Relaxed crystal structures

SrCuP (P63/mmc), relaxed in HSE06:
{"group": "P6_3/mmc", "cell": {"a": 4.146, "c": 8.426}, "sites": [["Sr", "2a", 0, 0, 0], ["Cu", "2c", "1/3", "2/3", 0.25], ["P", "2d", "1/3", "2/3", 0.75]]}

BaCuP (P63/mmc), relaxed in HSE06:
{"group": "P6_3/mmc", "cell": {"a": 4.242, "c": 9.066}, "sites": [["Ba", "2a", 0, 0, 0], ["Cu", "2c", "1/3", "2/3", 0.25], ["P", "2d", "1/3", "2/3", 0.75]]}

LaPtP (P63/mmc), relaxed in HSE06:
{"group": "P6_3/mmc", "cell": {"a": 4.228, "c": 8.124}, "sites": [["La", "2a", 0, 0, 0], ["Pt", "2c", "1/3", "2/3", 0.25], ["P", "2d", "1/3", "2/3", 0.75]]}

ScPtP (Pnma), relaxed in HSE06:
{"group": "Pnma", "cell": {"a": 6.654, "b": 3.82, "c": 7.401}, "sites": [["Sc", "4c", 0.033, 0.25, 0.6816], ["Pt", "4c", 0.1553, 0.25, 0.0592], ["P", "4c", 0.241, 0.25, 0.3741]]}

LaPTe (P21/m), relaxed in HSE06:
{"group": "P2_1/m", "cell": {"a": 6.067, "b": 5.96, "c": 9.329, "beta": 91.38}, "sites": [["La", "2e", 0.9872, 0.25, 0.2697], ["La", "2e", 0.4896, 0.75, 0.2409], ["Te", "2e", 0.996, 0.75, 0.3711], ["Te", "2e", 0.494, 0.25, 0.3741], ["P", "4f", 0.1771, 0.0581, 0.0067]]}

LaPTe (P21/m), relaxed in r2SCAN:
{"group": "P2_1/m", "cell": {"a": 6.103, "b": 5.995, "c": 9.395, "beta": 91.23}, "sites": [["La", "2e", 0.9884, 0.25, 0.2706], ["La", "2e", 0.4913, 0.75, 0.2386], ["Te", "2e", 0.9971, 0.75, 0.3695], ["Te", "2e", 0.4946, 0.25, 0.3694], ["P", "4f", 0.1763, 0.0591, 0.007]]}

ThPTe (P21/c), relaxed in HSE06:
{"group": "P2_1/c", "cell": {"a": 8.469, "b": 4.361, "c": 8.649, "beta": 91.43}, "sites": [["Th", "4e", 0.2281, 0.1995, 0.3638], ["Te", "4e", 0.6252, 0.238, 0.378], ["P", "4e", -0.0003, 0.1627, 0.1009]]}

YPtP (P63/mmc), relaxed in HSE06:
{"group": "P6_3/mmc", "cell": {"a": 4.113, "c": 7.714}, "sites": [["Y", "2a", 0, 0, 0], ["Pt", "2c", "1/3", "2/3", 0.25], ["P", "2d", "1/3", "2/3", 0.75]]}

AcPtP (P63/mmc), relaxed in HSE06:
{"group": "P6_3/mmc", "cell": {"a": 4.303, "c": 8.426}, "sites": [["Ac", "2a", 0, 0, 0], ["Pt", "2c", "1/3", "2/3", 0.25], ["P", "2d", "1/3", "2/3", 0.75]]}

LaPTe (Cmmm), relaxed in HSE06:
{"group": "Cmmm", "cell": {"a": 6.078, "b": 18.137, "c": 6.063}, "sites": [["La", "4i", 0, 0.3733, 0], ["La", "4j", 0, 0.1281, 0.5], ["Te", "4i", 0, 0.1906, 0], ["Te", "4j", 0, 0.3157, 0.5], ["P", "8o", 0.1859, 0, 0.1866]]}

AcPTe (P21/m), relaxed in HSE06:
{"group": "P2_1/m", "cell": {"a": 6.281, "b": 6.16, "c": 9.575, "beta": 91.27}, "sites": [["Ac", "2e", 0.9865, 0.25, 0.2739], ["Ac", "2e", 0.4907, 0.75, 0.2415], ["Te", "2e", 0.9971, 0.75, 0.3696], ["Te", "2e", 0.4926, 0.25, 0.3738], ["P", "4f", 0.1698, 0.0629, 0.0055]]}
